Relaxed crystal structures

WSe3 (P63/mcm), relaxed in r2SCAN+rVV10:
{"group": "P6_3/mcm", "cell": {"a": 6.208, "c": 5.672}, "sites": [["W", "2b", 0, 0, 0], ["Se", "6g", 0.3353, 0, 0.25]]}

WSe3 (P21/m), relaxed in r2SCAN+rVV10:
{"group": "P2_1/m", "cell": {"a": 7.589, "b": 3.23, "c": 7.755, "beta": 108.57}, "sites": [["W", "2e", 0.3004, 0.25, 0.7637], ["Se", "2e", 0.738, 0.25, 0.4928], ["Se", "2e", 0.4183, 0.25, 0.1308], ["Se", "2e", 0.9134, 0.25, 0.1512]]}

WSe3 (Immm), relaxed in r2SCAN+rVV10:
{"group": "Immm", "cell": {"a": 11.153, "b": 7.548, "c": 5.851}, "sites": [["W", "4i", 0, 0, 0.2452], ["Se", "8n", 0.1615, 0.1534, 0], ["Se", "4h", 0, 0.2545, 0.5]]}

WSe3 (P2), relaxed in r2SCAN+rVV10:
{"group": "P2", "cell": {"a": 9.87, "b": 5.703, "c": 11.323, "beta": 96.57}, "sites": [["W", "1a", 0, 0, 0], ["W", "1c", 0.5, 0.4979, 0], ["W", "2e", 0.1668, 0.4987, 0.9996], ["W", "2e", 0.333, 0.9964, 0.9995], ["Se", "2e", 0.0198, 0.6672, 0.148], ["Se", "2e", 0.0705, 0.3251, 0.4238], ["Se", "2e", 0.1474, 0.165, 0.8512], ["Se", "2e", 0.1868, 0.1654, 0.1481], ["Se", "2e", 0.235, 0.6144, 0.4811], ["Se", "2e", 0.3139, 0.6638, 0.8507], ["Se", "2e", 0.3528, 0.6642, 0.1483], ["Se", "2e", 0.4199, 0.3923, 0.5699], ["Se", "2e", 0.4812, 0.1628, 0.8526]]}

WSe3 (P1), relaxed in r2SCAN+rVV10:
{"group": "P1", "cell": {"a": 9.88, "b": 5.756, "c": 28.669, "alpha": 89.78, "beta": 89.28, "gamma": 90.85}, "sites": [["W", "1a", 0, 0, 0], ["W", "1a", 0.3333, 0, 0], ["W", "1a", 0.6667, 0, 0], ["W", "1a", 0.1666, 0.5, 0], ["W", "1a", 0.5, 0.5, 0], ["W", "1a", 0.8333, 0.5, 0], ["W", "1a", 0.1577, 0.1612, 0.2294], ["W", "1a", 0.4914, 0.1618, 0.229], ["W", "1a", 0.8251, 0.1618, 0.2289], ["W", "1a", -0.0091, 0.662, 0.2292], ["W", "1a", 0.3244, 0.6605, 0.2292], ["W", "1a", 0.6571, 0.6615, 0.229], ["W", "1a", 0.1747, 0.1708, 0.7708], ["W", "1a", 0.5083, 0.1703, 0.7712], ["W", "1a", 0.8412, 0.1707, 0.7707], ["W", "1a", 0.008, 0.6706, 0.7706], ["W", "1a", 0.3406, 0.6701, 0.7711], ["W", "1a", 0.6738, 0.672, 0.7709], ["Se", "1a", 0.1651, 0.1661, 0.058], ["Se", "1a", 0.4984, 0.1661, 0.058], ["Se", "1a", 0.8318, 0.1661, 0.058], ["Se", "1a", -0.0015, 0.6661, 0.058], ["Se", "1a", 0.3317, 0.6661, 0.058], ["Se", "1a", 0.6651, 0.6661, 0.058], ["Se", "1a", 0.1693, 0.1684, 0.942], ["Se", "1a", 0.5027, 0.1684, 0.942], ["Se", "1a", 0.836, 0.1684, 0.942], ["Se", "1a", 0.0026, 0.6684, 0.942], ["Se", "1a", 0.336, 0.6684, 0.942], ["Se", "1a", 0.6693, 0.6684, 0.942], ["Se", "1a", -0.0067, -0.0046, 0.1711], ["Se", "1a", 0.3259, -0.0051, 0.1712], ["Se", "1a", 0.6595, -0.0042, 0.171], ["Se", "1a", 0.1591, 0.495, 0.1713], ["Se", "1a", 0.4921, 0.4952, 0.171], ["Se", "1a", 0.8259, 0.4961, 0.171], ["Se", "1a", -0.0115, -0.0067, 0.2874], ["Se", "1a", 0.3226, -0.008, 0.2869], ["Se", "1a", 0.6561, -0.0062, 0.2868], ["Se", "1a", 0.1546, 0.4931, 0.2874], ["Se", "1a", 0.4882, 0.4924, 0.2873], ["Se", "1a", 0.8206, 0.4935, 0.2867], ["Se", "1a", 0.01, 0.0046, 0.7125], ["Se", "1a", 0.3438, 0.0037, 0.7133], ["Se", "1a", 0.676, 0.0054, 0.7127], ["Se", "1a", 0.1762, 0.5043, 0.7126], ["Se", "1a", 0.5084, 0.5039, 0.7132], ["Se", "1a", 0.8415, 0.5059, 0.7131], ["Se", "1a", 0.0053, 0.0021, 0.8286], ["Se", "1a", 0.3383, 0.0023, 0.829], ["Se", "1a", 0.6725, 0.0027, 0.829], ["Se", "1a", 0.1711, 0.5018, 0.8289], ["Se", "1a", 0.505, 0.5025, 0.829], ["Se", "1a", 0.8384, 0.5026, 0.8287], ["Se", "1a", 0.1207, -0.0119, 0.4626], ["Se", "1a", 0.4591, 0.651, 0.4606], ["Se", "1a", 0.7864, 0.3162, 0.4619], ["Se", "1a", 0.2575, 0.1486, 0.4015], ["Se", "1a", 0.5936, 0.812, 0.3991], ["Se", "1a", 0.9327, 0.4756, 0.4039], ["Se", "1a", 0.9156, 0.8723, 0.4262], ["Se", "1a", 0.2505, 0.5438, 0.4256], ["Se", "1a", 0.5827, 0.2059, 0.4236], ["Se", "1a", 0.0437, 0.5315, 0.5371], ["Se", "1a", 0.376, 0.203, 0.5384], ["Se", "1a", 0.7038, 0.8666, 0.5395], ["Se", "1a", 0.2479, 0.6476, 0.5741], ["Se", "1a", 0.5801, 0.3115, 0.5765], ["Se", "1a", 0.9129, -0.0246, 0.5741], ["Se", "1a", 0.9058, 0.3714, 0.5978], ["Se", "1a", 0.2299, 0.0439, 0.5965], ["Se", "1a", 0.5701, 0.705, 0.6013]]}

WSe3 (P1), relaxed in r2SCAN+rVV10:
{"group": "P1", "cell": {"a": 9.972, "b": 6.601, "c": 28.657, "alpha": 87.49, "beta": 90.3, "gamma": 60.03}, "sites": [["W", "1a", 0, 0, 0], ["W", "1a", 0.3333, 0, 0], ["W", "1a", 0.6667, 0, 0], ["W", "1a", 0, 0.5, 0], ["W", "1a", 0.3333, 0.5, 0], ["W", "1a", 0.6667, 0.5, 0], ["W", "1a", 0.1348, 0.1066, 0.2294], ["W", "1a", 0.4679, 0.1054, 0.2294], ["W", "1a", 0.8015, 0.1047, 0.2294], ["W", "1a", 0.1349, 0.6055, 0.2296], ["W", "1a", 0.468, 0.605, 0.2295], ["W", "1a", 0.8012, 0.606, 0.2291], ["W", "1a", 0.0874, 0.2282, 0.7704], ["W", "1a", 0.4202, 0.2281, 0.771], ["W", "1a", 0.7538, 0.229, 0.7704], ["W", "1a", 0.0867, 0.729, 0.7706], ["W", "1a", 0.4209, 0.7278, 0.7706], ["W", "1a", 0.7538, 0.7289, 0.7707], ["Se", "1a", 0.1174, 0.1507, 0.058], ["Se", "1a", 0.4507, 0.1507, 0.058], ["Se", "1a", 0.7841, 0.1507, 0.058], ["Se", "1a", 0.1175, 0.6507, 0.058], ["Se", "1a", 0.4508, 0.6507, 0.058], ["Se", "1a", 0.7841, 0.6507, 0.058], ["Se", "1a", 0.1054, 0.1818, 0.9419], ["Se", "1a", 0.4387, 0.1818, 0.9419], ["Se", "1a", 0.7721, 0.1818, 0.942], ["Se", "1a", 0.1054, 0.6818, 0.9419], ["Se", "1a", 0.4388, 0.6818, 0.9419], ["Se", "1a", 0.7721, 0.6818, 0.9419], ["Se", "1a", 0.0176, -0.0452, 0.1714], ["Se", "1a", 0.3506, -0.0455, 0.1714], ["Se", "1a", 0.6835, -0.0447, 0.1711], ["Se", "1a", 0.0175, 0.4554, 0.1712], ["Se", "1a", 0.3504, 0.4549, 0.1714], ["Se", "1a", 0.6838, 0.4543, 0.1713], ["Se", "1a", 0.0298, -0.0755, 0.2874], ["Se", "1a", 0.3629, -0.0769, 0.2874], ["Se", "1a", 0.6955, -0.0768, 0.2873], ["Se", "1a", 0.028, 0.4254, 0.2874], ["Se", "1a", 0.363, 0.4228, 0.2878], ["Se", "1a", 0.6968, 0.423, 0.2871], ["Se", "1a", -0.0301, 0.0778, 0.7122], ["Se", "1a", 0.3041, 0.0768, 0.7126], ["Se", "1a", 0.6349, 0.0791, 0.7129], ["Se", "1a", -0.0305, 0.5782, 0.7126], ["Se", "1a", 0.3027, 0.5765, 0.7129], ["Se", "1a", 0.6368, 0.5784, 0.7124], ["Se", "1a", -0.0184, 0.0473, 0.8285], ["Se", "1a", 0.3149, 0.0457, 0.8287], ["Se", "1a", 0.6487, 0.0471, 0.8288], ["Se", "1a", -0.0181, 0.5464, 0.8286], ["Se", "1a", 0.3147, 0.5472, 0.8287], ["Se", "1a", 0.6486, 0.5465, 0.8286], ["Se", "1a", 0.9133, 0.1899, 0.4275], ["Se", "1a", 0.2448, 0.5261, 0.4306], ["Se", "1a", 0.5809, 0.8579, 0.4308], ["Se", "1a", 0.1702, 0.0351, 0.4596], ["Se", "1a", 0.502, 0.3712, 0.4624], ["Se", "1a", 0.8425, 0.6969, 0.4596], ["Se", "1a", 0.2477, 0.2004, 0.3984], ["Se", "1a", 0.5735, 0.5382, 0.3997], ["Se", "1a", 0.9108, 0.8655, 0.3964], ["Se", "1a", 0.8419, 0.3951, 0.5731], ["Se", "1a", 0.1778, 0.7246, 0.5763], ["Se", "1a", 0.5147, 0.06, 0.5765], ["Se", "1a", 0.0991, 0.2394, 0.6033], ["Se", "1a", 0.4354, 0.5826, 0.6047], ["Se", "1a", 0.7782, 0.9026, 0.6007], ["Se", "1a", 0.177, 0.4048, 0.5422], ["Se", "1a", 0.5042, 0.7498, 0.5412], ["Se", "1a", 0.8418, 0.0771, 0.5377]]}

WSe3 (P3), relaxed in r2SCAN+rVV10:
{"group": "P3", "cell": {"a": 6.69, "c": 28.088}, "sites": [["W", "1a", 0, 0, 0], ["W", "3d", 0.5, 0, 0], ["W", "1c", "2/3", "1/3", 0.233], ["W", "3d", 0.1656, 0.3327, 0.2326], ["W", "1c", "2/3", "1/3", 0.7673], ["W", "3d", 0.1672, 0.3329, 0.7673], ["Se", "1c", "2/3", "1/3", 0.0587], ["Se", "3d", 0.1667, 0.3334, 0.0587], ["Se", "1c", "2/3", "1/3", 0.9413], ["Se", "3d", 0.1667, 0.3333, 0.9413], ["Se", "1a", 0, 0, 0.1737], ["Se", "3d", 0.5009, 0.0005, 0.174], ["Se", "1a", 0, 0, 0.2912], ["Se", "3d", 0.5009, -0.001, 0.2914], ["Se", "1a", 0, 0, 0.7086], ["Se", "3d", 0.499, 0.0006, 0.7085], ["Se", "1a", 0, 0, 0.8261], ["Se", "3d", 0.4993, -0.0001, 0.826], ["Se", "3d", 0.3487, 0.1129, 0.407], ["Se", "3d", 0.6489, 0.8869, 0.4444], ["Se", "3d", 0.3512, 0.1138, 0.557], ["Se", "3d", 0.6512, 0.8864, 0.5944]]}

WSe3 (P2), relaxed in r2SCAN+rVV10:
{"group": "P2", "cell": {"a": 9.887, "b": 5.701, "c": 30.805, "beta": 93.74}, "sites": [["W", "1a", 0, 0, 0], ["W", "1c", 0.5, 0.5, 0], ["W", "2e", 0.0432, 0.6652, 0.2139], ["W", "2e", 0.1233, 0.1674, 0.786], ["W", "2e", 0.1667, 0.5, 0], ["W", "2e", 0.2104, 0.1666, 0.2143], ["W", "2e", 0.2896, 0.6667, 0.7859], ["W", "2e", 0.3333, 0, 0], ["W", "2e", 0.377, 0.6673, 0.2142], ["W", "2e", 0.4566, 0.1674, 0.7855], ["Se", "2e", 0.011, 0.6666, 0.0543], ["Se", "2e", 0.0327, 0.9999, 0.1599], ["Se", "2e", 0.0445, 0.1729, 0.5808], ["Se", "2e", 0.0537, 0.9979, 0.2679], ["Se", "2e", 0.084, 0.6677, 0.4748], ["Se", "2e", 0.1122, 0.5, 0.7316], ["Se", "2e", 0.1186, 0.2424, 0.368], ["Se", "2e", 0.1345, 0.5, 0.8404], ["Se", "2e", 0.1556, 0.1666, 0.9457], ["Se", "2e", 0.1777, 0.1666, 0.0543], ["Se", "2e", 0.1996, 0.4996, 0.1599], ["Se", "2e", 0.2202, 0.4398, 0.6041], ["Se", "2e", 0.2213, 0.5006, 0.2684], ["Se", "2e", 0.2484, 0.9453, 0.5019], ["Se", "2e", 0.2781, 0.0002, 0.7316], ["Se", "2e", 0.2944, 0.4688, 0.4012], ["Se", "2e", 0.3013, 0.0007, 0.8401], ["Se", "2e", 0.3223, 0.6666, 0.9457], ["Se", "2e", 0.3444, 0.6666, 0.0543], ["Se", "2e", 0.3661, 0.0007, 0.16], ["Se", "2e", 0.3878, 0.0002, 0.2688], ["Se", "2e", 0.3914, 0.1779, 0.6289], ["Se", "2e", 0.4177, 0.6725, 0.5262], ["Se", "2e", 0.4452, 0.502, 0.7316], ["Se", "2e", 0.4487, 0.1656, 0.4242], ["Se", "2e", 0.4676, 0.5001, 0.84], ["Se", "2e", 0.489, 0.1666, 0.9457]]}

WSe3 (P212121), relaxed in r2SCAN+rVV10:
{"group": "P2_12_12_1", "cell": {"a": 5.709, "b": 6.598, "c": 40.464}, "sites": [["W", "4a", 0.094, 0.0002, 0.4174], ["W", "4a", 0.0953, 0.2498, 0.5829], ["W", "4a", 0.095, 0.7504, 0.5828], ["W", "4a", 0.095, 0.5, 0.4173], ["Se", "4a", 0.071, 0.2501, 0.1239], ["Se", "4a", 0.0714, 0.5001, 0.9584], ["Se", "4a", 0.0707, 0.7501, 0.124], ["Se", "4a", 0.0714, 1, 0.9584], ["Se", "4a", 0.0722, 0.2497, 0.0415], ["Se", "4a", 0.0719, 0.5002, 0.8759], ["Se", "4a", 0.0722, 0.7504, 0.0415], ["Se", "4a", 0.0735, 0.0002, 0.8763], ["Se", "4a", 0.0627, 0.3379, 0.7023], ["Se", "4a", 0.1313, 0.6969, 0.706], ["Se", "4a", 0.1365, 0.7778, 0.2346], ["Se", "4a", 0.2463, 0.312, 0.7899]]}

WSe3 (P21), no spin, relaxed in r2SCAN+rVV10:
{"group": "P2_1", "cell": {"a": 5.713, "b": 6.594, "c": 39.831, "beta": 90.53}, "sites": [["W", "2a", 0.672, 0.2503, 0.0826], ["W", "2a", 0.672, 0.7503, 0.0826], ["W", "2a", 0.172, 0.0003, 0.0826], ["W", "2a", 0.172, 0.5003, 0.0826], ["W", "2a", 0.3494, 0.25, 0.2479], ["W", "2a", 0.3495, 0.7505, 0.2478], ["W", "2a", 0.8494, 0.0005, 0.2477], ["W", "2a", 0.8485, 0.5004, 0.2476], ["Se", "2a", 0.336, 0.2503, 0.0407], ["Se", "2a", 0.336, 0.7503, 0.0407], ["Se", "2a", 0.836, 0.0003, 0.0407], ["Se", "2a", 0.836, 0.5003, 0.0407], ["Se", "2a", 0.3413, 0.2503, 0.1244], ["Se", "2a", 0.3413, 0.7503, 0.1244], ["Se", "2a", 0.8414, 0.0004, 0.1244], ["Se", "2a", 0.8414, 0.5003, 0.1244], ["Se", "2a", 0.6793, 0.2501, 0.2059], ["Se", "2a", 0.6797, 0.7507, 0.2058], ["Se", "2a", 0.1801, 0.0004, 0.2059], ["Se", "2a", 0.1801, 0.5001, 0.2059], ["Se", "2a", 0.6859, 0.2505, 0.2897], ["Se", "2a", 0.686, 0.7505, 0.2895], ["Se", "2a", 0.1851, -0.0002, 0.2897], ["Se", "2a", 0.1835, 0.5006, 0.2894], ["Se", "2a", 0.3039, 0.3093, 0.3703], ["Se", "2a", 0.4171, 0.6615, 0.373], ["Se", "2a", 1.0511, 0.8004, 0.3767], ["Se", "2a", 0.6366, 0.1707, 0.3928], ["Se", "2a", 0.2551, 0.791, 0.4648], ["Se", "2a", 0.2416, 0.1551, 0.4674], ["Se", "2a", 0.6151, 0.2407, 0.452], ["Se", "2a", 0.9317, 0.7122, 0.4329]]}
